Relaxed surfaces of FeTe8ZnAl3Cu2 (P-421m)

Miller indices refer to the conventional cell with roughly a = 5.9 Å, c = 24.0 Å. A slab's termination, or an adsorbate's site, needn't be the most stable one. Unless it was free, the lattice is the bulk crystal's, which may come from another functional.

A (001) slab (6 Al, 4 Cu, 2 Fe, 16 Te and 2 Zn atoms, net moment 0.9 μB), relaxed in r2SCAN+rVV10 with the first 19 atoms held:
30
Lattice="5.9472 0 0 0 5.9472 0 0 0 36.8387" pbc="T T F"
Te 4.39 1.416 11.536
Te 1.557 4.531 11.536
Zn 0 2.974 12.993
Te 1.594 1.379 14.368
Te 4.353 4.568 14.368
Al 0 0 15.957
Al 2.974 2.974 15.957
Te 4.461 1.488 17.553
Te 1.486 4.459 17.553
Cu 2.974 0 18.997
Cu 0 2.974 19
Te 1.488 1.486 20.448
Te 4.46 4.461 20.448
Al 0 0 22.038
Al 2.974 2.974 22.038
Te 4.461 1.488 23.629
Te 1.486 4.46 23.629
Cu 2.974 0 25.076
Cu 0 2.974 25.08
Te 1.324 1.609 8.445
Te 4.623 4.338 8.445
Zn 2.974 0 9.576
Fe 0 0 9.988
Fe 2.974 2.974 9.956
Te 1.487 1.486 26.514
Te 4.46 4.461 26.514
Al 0 0 28.167
Al 2.974 2.974 28.168
Te 4.46 1.486 29.722
Te 1.488 4.461 29.722

A (104) slab (18 Al, 12 Cu, 6 Fe, 48 Te and 6 Zn atoms), relaxed in r2SCAN+rVV10:
90
Lattice="5.9472 0 0 0 33.7592 0 0 0 24.9412" pbc="T T F"
Te 1.474 14.877 6.741
Te 1.394 23.209 6.743
Te 1.496 6.45 6.769
Te 1.579 10.599 7.034
Te 1.547 19.031 7.009
Te 1.495 2.085 7.115
Te 1.543 27.46 7.211
Te 1.153 31.352 7.446
Cu 0.414 8.473 7.749
Cu 0.381 16.9 7.7
Al 0.331 21.192 7.749
Al 0.557 4.355 7.815
Al 0.507 12.823 7.838
Zn 0.402 25.235 7.903
Fe 0.826 29.342 8.893
Cu 2.665 6.259 9.03
Cu 2.618 14.727 9.021
Te 4.57 33.719 9.12
Al 2.95 2.061 9.224
Te 4.324 16.779 9.182
Te 4.365 4.314 9.349
Te 4.373 8.302 9.255
Al 2.959 10.5 9.251
Te 4.327 12.78 9.334
Al 2.911 18.99 9.254
Te 4.236 21.302 9.35
Fe 2.934 27.356 9.342
Zn 2.87 31.756 9.334
Te 4.265 25.161 9.428
Te 4.302 29.45 9.531
Te 1.446 6.323 11.322
Te 1.433 14.792 11.327
Al 5.852 16.929 11.334
Te 1.285 27.536 11.341
Al 5.889 0.037 11.403
Te 1.461 2.188 11.449
Cu 5.875 4.259 11.41
Al 5.88 8.476 11.418
Te 1.438 10.658 11.418
Cu 5.869 12.724 11.373
Te 1.412 23.284 11.372
Fe 5.821 25.351 11.447
Te 1.508 19.034 11.51
Zn 5.837 21.105 11.463
Te 1.333 31.536 11.496
Te 4.307 17.122 13.445
Te 4.482 29.624 13.435
Te 4.412 4.242 13.519
Al 2.906 6.423 13.518
Cu 2.902 10.64 13.527
Te 4.435 12.711 13.49
Al 2.915 14.863 13.537
Fe 2.848 23.307 13.502
Zn 2.864 27.554 13.484
Te 4.406 0.108 13.613
Cu 2.896 2.175 13.566
Te 4.419 8.577 13.615
Te 4.259 21.122 13.607
Te 4.385 25.375 13.578
Al 2.878 31.73 13.608
Te 1.327 19.209 15.414
Te 1.292 23.498 15.521
Te 1.354 2.12 15.604
Te 1.391 10.585 15.588
Zn 5.844 16.903 15.606
Fe 5.907 21.303 15.607
Te 1.262 27.357 15.598
Al 5.932 4.4 15.687
Te 1.4 6.597 15.681
Al 5.923 12.838 15.715
Al 5.884 29.67 15.692
Te 1.596 14.94 15.82
Te 1.351 31.88 15.76
Cu 5.592 0.173 15.919
Cu 5.638 8.64 15.907
Fe 3.798 19.321 16.054
Zn 3.375 23.425 17.048
Al 3.481 2.078 17.1
Al 3.53 10.544 17.122
Cu 3.387 6.428 17.188
Al 3.304 27.469 17.199
Cu 3.355 31.76 17.242
Te 4.126 17.306 17.495
Te 4.517 21.2 17.739
Te 4.468 12.814 17.823
Te 4.553 4.302 17.904
Te 4.52 29.63 17.936
Te 4.447 0.025 18.199
Te 4.47 8.449 18.169
Te 4.366 25.452 18.208

A (001) slab (12 Al, 8 Cu, 4 Fe, 32 Te and 4 Zn atoms), relaxed in r2SCAN+rVV10 with the first 42 atoms held:
60
Lattice="8.4106 0 0 0 8.4106 0 0 0 38.2137" pbc="T T F"
Te 0.001 2.103 11.69
Te 4.204 2.103 11.69
Te 4.207 6.308 11.69
Te 8.409 6.308 11.69
Cu 2.103 2.103 13.138
Cu 6.308 2.103 13.134
Cu 2.103 6.308 13.134
Cu 6.308 6.308 13.138
Te 6.308 0.001 14.586
Te 2.103 4.206 14.586
Te 6.308 4.204 14.586
Te 2.103 8.41 14.586
Al 0 0 16.176
Al 4.205 0 16.176
Al 0 4.205 16.176
Al 4.205 4.205 16.176
Te 0.001 2.103 17.766
Te 4.204 2.103 17.766
Te 4.206 6.308 17.766
Te 8.41 6.308 17.766
Cu 2.103 2.103 19.217
Cu 6.308 2.103 19.214
Cu 2.103 6.308 19.214
Cu 6.308 6.308 19.217
Te 6.308 0.001 20.661
Te 2.103 4.207 20.661
Te 6.308 4.204 20.661
Te 2.103 8.409 20.661
Al 0 0 22.257
Al 4.205 0 22.257
Al 0 4.205 22.257
Al 4.205 4.205 22.257
Te 0.152 2.103 23.846
Te 4.053 2.103 23.846
Te 4.358 6.308 23.846
Te 8.258 6.308 23.846
Zn 6.308 2.103 25.221
Zn 2.103 6.308 25.221
Te 2.103 0.099 26.679
Te 2.103 4.106 26.679
Te 6.308 4.304 26.679
Te 6.308 8.311 26.679
Te 6.308 0.004 8.404
Te 6.308 4.201 8.404
Zn 2.103 2.103 8.453
Te 2.103 4.524 8.55
Te 2.102 8.092 8.55
Al 4.377 4.227 10.089
Al 8.24 4.227 10.089
Al 4.376 8.389 10.089
Al 8.239 8.389 10.089
Fe 0.042 0.012 28.213
Fe 4.163 0.013 28.213
Fe 0.042 4.192 28.213
Fe 4.163 4.193 28.213
Zn 6.308 6.308 28.59
Te 0.034 2.102 29.581
Te 4.172 2.103 29.581
Te 0.18 6.307 29.741
Te 4.025 6.309 29.741

A (103) slab (18 Al, 12 Cu, 6 Fe, 48 Te and 6 Zn atoms), relaxed in r2SCAN+rVV10:
90
Lattice="5.9472 0 0 0 29.8681 0 0 0 29.1167" pbc="T T F"
Te 4.248 14.898 7.072
Te 4.521 10.547 7.578
Te 4.437 6.389 7.785
Al 3.344 12.804 8.079
Cu 3.36 8.52 8.534
Te 1.187 21.047 8.613
Te 4.555 2.18 8.726
Te 1.629 17.073 8.818
Te 4.452 27.878 9.046
Zn 5.823 15.102 9.136
Al 3.518 4.529 9.203
Cu 3.396 0.173 9.74
Al 5.89 10.794 9.806
Te 1.416 12.972 9.787
Te 1.354 8.586 10.027
Te 4.609 23.691 9.959
Cu 5.571 6.524 10.067
Fe 0.843 19.124 10.204
Zn 2.936 21.654 10.39
Al 3.484 26.016 10.435
Te 1.367 4.665 10.682
Al 0.007 2.404 10.916
Te 4.342 19.415 10.887
Fe 2.888 17.342 11.011
Te 1.396 0.211 11.248
Cu 5.588 28.051 11.326
Te 4.353 15.283 11.357
Te 4.286 11.276 11.865
Te 1.352 26.167 11.928
Al 2.872 9.071 12.137
Al 0.023 23.89 12.207
Te 4.4 6.924 12.335
Te 1.436 21.744 12.608
Cu 2.902 4.892 12.719
Te 4.417 2.852 13.041
Te 1.309 17.8 12.993
Al 2.904 0.711 13.359
Fe 5.859 15.642 13.373
Te 1.44 13.591 13.644
Te 4.408 28.434 13.595
Zn 5.869 11.449 13.988
Cu 2.879 26.418 13.972
Te 4.428 24.397 14.306
Al 5.94 7.31 14.447
Te 1.563 9.415 14.397
Te 4.537 20.125 14.722
Al 2.967 22.231 14.672
Te 1.454 5.143 14.813
Cu 5.852 3.122 15.147
Zn 2.895 18.092 15.132
Te 1.435 1.106 15.523
Te 4.414 15.949 15.475
Fe 2.885 13.898 15.746
Al 5.877 28.83 15.76
Te 4.282 11.74 16.126
Te 1.443 26.688 16.077
Cu 5.876 24.648 16.4
Te 4.408 7.796 16.51
Te 1.427 22.617 16.784
Al 2.996 5.651 16.912
Al 5.845 20.47 16.982
Te 4.325 3.373 17.191
Te 1.313 18.265 17.255
Cu 2.614 1.488 17.793
Te 1.379 14.257 17.762
Te 4.37 29.329 17.87
Fe 5.862 12.199 18.108
Te 1.368 10.126 18.233
Al 2.98 27.136 18.202
Te 4.341 24.876 18.436
Al 0.509 3.525 18.685
Zn 5.908 7.887 18.728
Fe 3.817 10.417 18.914
Te 4.328 20.955 19.093
Cu 2.597 23.016 19.052
Te 1.635 5.85 19.16
Te 4.389 16.568 19.333
Al 2.916 18.747 19.314
Cu 0.423 29.367 19.378
Al 0.544 25.012 19.916
Zn 2.849 14.438 19.983
Te 1.478 1.662 20.072
Te 4.602 12.467 20.301
Te 1.582 27.361 20.392
Te 4.159 8.493 20.505
Cu 0.387 21.02 20.586
Al 0.372 16.737 21.039
Te 1.464 23.151 21.335
Te 1.548 18.994 21.542
Te 1.274 14.642 22.047

A (114) slab (18 Al, 12 Cu, 6 Fe, 48 Te and 6 Zn atoms, net moment 0.1 μB), relaxed in r2SCAN+rVV10 with the first 30 atoms held:
90
Lattice="8.4106 0 0 0 29.27 0 0 0 22.2874" pbc="T T F"
Al 0 2.408 10.571
Al 4.205 2.408 10.571
Cu 2.103 6.107 10.599
Cu 6.308 6.104 10.597
Al 0 9.801 10.625
Al 4.205 9.801 10.625
Cu 2.103 13.496 10.65
Fe 0 24.437 10.625
Fe 4.205 24.437 10.625
Zn 6.308 28.044 10.588
Cu 6.308 13.499 10.652
Al 0 17.195 10.678
Al 4.205 17.195 10.678
Zn 6.308 20.829 10.661
Te 4.206 7.292 11.431
Te 8.41 7.292 11.431
Te 2.103 25.7 11.391
Te 0.152 29.169 11.379
Te 4.053 29.169 11.379
Te 2.103 3.715 11.487
Te 6.308 3.713 11.489
Te 2.103 11.102 11.539
Te 6.308 11.104 11.538
Te 0.001 14.681 11.482
Te 4.204 14.681 11.482
Te 2.103 18.583 11.467
Te 0.099 22.022 11.498
Te 4.106 22.022 11.498
Te 6.308 25.586 11.554
Te 6.308 18.408 11.716
Te 2.084 21.345 7.691
Te 2.064 28.388 7.738
Te 2.091 6.628 7.773
Te 6.297 6.599 7.802
Te 2.091 13.963 7.803
Te 6.298 14.007 7.828
Te 6.153 28.292 7.948
Zn 2.104 1.645 7.974
Te 4.348 2.957 8.017
Te 8.265 2.96 8.017
Te 6.286 21.268 7.974
Te 4.206 10.414 8.054
Te 8.397 10.412 8.051
Te 0.009 17.774 8.111
Te 4.175 17.78 8.111
Te 4.367 24.871 8.123
Te 8.177 24.87 8.128
Cu 2.096 9.079 8.24
Cu 6.302 9.053 8.249
Cu 2.095 16.412 8.287
Cu 6.295 16.472 8.264
Zn 2.072 23.851 8.642
Fe 8.35 27.375 8.924
Al 0.017 5.464 8.995
Al 4.166 5.46 9
Al 4.195 12.947 9.098
Al 8.402 12.94 9.103
Al 0.117 20.353 9.108
Al 4.046 20.357 9.127
Fe 3.966 27.267 9.201
Cu 2.094 3.686 14.124
Cu 6.297 3.717 14.111
Al 4.177 29.184 14.133
Al 8.386 29.194 14.113
Cu 2.09 11.123 14.154
Cu 6.298 11.126 14.156
Fe 0 21.899 14.178
Fe 4.204 21.906 14.18
Zn 2.088 25.78 14.173
Al 4.196 7.229 14.282
Al 8.409 7.228 14.284
Zn 2.093 18.628 14.279
Al 4.25 14.612 14.379
Al 8.339 14.617 14.376
Te 6.307 23.149 14.718
Te 6.292 16.118 14.819
Te 4.398 26.732 14.81
Te 8.201 26.744 14.822
Te 6.282 1.276 14.931
Te 2.097 8.648 14.933
Te 6.303 8.645 14.921
Te 2.101 23.196 14.888
Te 2.077 1.257 14.978
Te 2.091 15.984 14.987
Te 4.359 19.572 15.028
Te 8.224 19.556 15.013
Te 4.191 4.81 15.059
Te 8.404 4.809 15.057
Te 4.193 12.18 15.139
Te 8.403 12.184 15.138

A (114) slab (18 Al, 12 Cu, 6 Fe, 48 Te and 6 Zn atoms, net moment 0.4 μB), relaxed in r2SCAN+rVV10 with the first 30 atoms held:
90
Lattice="8.4106 0 0 0 29.27 0 0 0 22.2874" pbc="T T F"
Al 0 2.408 10.571
Al 4.205 2.408 10.571
Cu 2.103 6.107 10.599
Cu 6.308 6.104 10.597
Al 0 9.801 10.625
Al 4.205 9.801 10.625
Cu 2.103 13.496 10.65
Fe 0 24.437 10.625
Fe 4.205 24.437 10.625
Zn 6.308 28.044 10.588
Cu 6.308 13.499 10.652
Al 0 17.195 10.678
Al 4.205 17.195 10.678
Zn 6.308 20.829 10.661
Te 4.206 7.292 11.431
Te 8.41 7.292 11.431
Te 2.103 25.7 11.391
Te 0.152 29.169 11.379
Te 4.053 29.169 11.379
Te 2.103 3.715 11.487
Te 6.308 3.713 11.489
Te 2.103 11.102 11.539
Te 6.308 11.104 11.538
Te 0.001 14.681 11.482
Te 4.204 14.681 11.482
Te 2.103 18.583 11.467
Te 0.099 22.022 11.498
Te 4.106 22.022 11.498
Te 6.308 25.586 11.554
Te 6.308 18.408 11.716
Te 2.087 21.391 7.704
Te 2.078 28.413 7.73
Te 6.305 6.626 7.806
Te 2.1 6.654 7.777
Te 2.098 13.985 7.798
Te 6.303 14.034 7.824
Te 6.167 28.319 7.947
Zn 2.106 1.671 7.973
Te 4.353 2.981 8.02
Te 8.266 2.982 8.019
Te 6.291 21.285 7.973
Te 4.21 10.44 8.053
Te 8.401 10.44 8.053
Te 0.014 17.799 8.112
Te 4.176 17.805 8.113
Te 4.369 24.895 8.123
Te 8.183 24.89 8.131
Cu 2.1 9.107 8.256
Cu 6.306 9.081 8.267
Cu 2.097 16.434 8.29
Cu 6.299 16.499 8.269
Zn 2.079 23.888 8.721
Fe 8.361 27.397 8.902
Al 0.025 5.484 8.995
Al 4.175 5.484 9
Al 4.202 12.969 9.096
Al 8.407 12.97 9.096
Al 0.124 20.375 9.106
Al 4.047 20.381 9.121
Fe 3.975 27.287 9.194
Cu 2.1 3.674 14.127
Cu 6.303 3.705 14.112
Al 4.188 29.165 14.133
Al 8.398 29.172 14.115
Cu 2.101 11.125 14.151
Cu 6.307 11.13 14.154
Fe 4.204 21.895 14.181
Fe 8.404 21.896 14.18
Zn 2.108 25.767 14.187
Al 0.001 7.221 14.291
Al 4.199 7.221 14.29
Zn 2.1 18.654 14.284
Al 4.259 14.604 14.397
Al 8.354 14.604 14.397
Te 6.303 23.146 14.727
Te 4.432 26.7 14.744
Te 6.306 16.11 14.819
Te 8.211 26.712 14.784
Te 6.293 1.26 14.927
Te 2.1 8.647 14.924
Te 6.306 8.643 14.911
Te 2.099 23.174 14.897
Te 2.089 1.24 14.977
Te 2.101 15.99 14.976
Te 4.379 19.562 15.021
Te 8.231 19.562 15.016
Te -0.001 4.802 15.061
Te 4.198 4.803 15.064
Te 0.002 12.173 15.14
Te 4.2 12.173 15.139
